Relaxed structures: P4/mmm FePt(001) on Fm-3m TiC(100)

5 cells of FePt(001) on 4 of TiC(100), with [2-10] along [011]; the film is strained by +0.3% and +0.3% in the plane and −0.4% along its normal. The learned potential PET-MAD placed the film on the substrate, for up to three pairs of terminations. DFT then relaxed up to 6 Å on each side of the interface, with the rest of the substrate held and the rest of the film rigid, and the same atoms of each slab alone.

The strained slab of P4/mmm FePt(001) alone (20 Fe and 20 Pt atoms), relaxed in r2SCAN+rVV10:
40
Lattice="6.1178 0 0 0 6.1178 0 0 0 26.88" pbc="T T F"
Fe 2.147 0.307 7.005
Fe 4.594 1.531 7.005
Fe 0.924 2.754 7.005
Fe 3.371 3.978 7.005
Fe 5.818 5.201 7.005
Pt 0.312 0.919 8.811
Pt 2.759 2.142 8.811
Pt 5.206 3.366 8.811
Pt 1.535 4.59 8.811
Pt 3.982 5.813 8.811
Fe 2.147 0.307 10.673
Fe 4.594 1.531 10.673
Fe 0.923 2.754 10.673
Fe 3.371 3.978 10.673
Fe 5.818 5.201 10.673
Pt 0.312 0.919 12.516
Pt 2.759 2.143 12.516
Pt 5.206 3.366 12.516
Pt 1.535 4.59 12.516
Pt 3.982 5.813 12.516
Fe 2.147 0.307 14.364
Fe 4.594 1.531 14.364
Fe 0.923 2.754 14.364
Fe 3.371 3.978 14.364
Fe 5.818 5.202 14.364
Pt 0.312 0.919 16.212
Pt 2.759 2.143 16.212
Pt 5.206 3.366 16.212
Pt 1.535 4.59 16.212
Pt 3.982 5.813 16.212
Fe 2.147 0.307 18.06
Fe 4.594 1.531 18.06
Fe 0.923 2.754 18.06
Fe 3.371 3.978 18.06
Fe 5.818 5.202 18.06
Pt 0.312 0.919 19.908
Pt 2.759 2.143 19.908
Pt 5.206 3.366 19.908
Pt 1.535 4.59 19.908
Pt 3.982 5.813 19.908
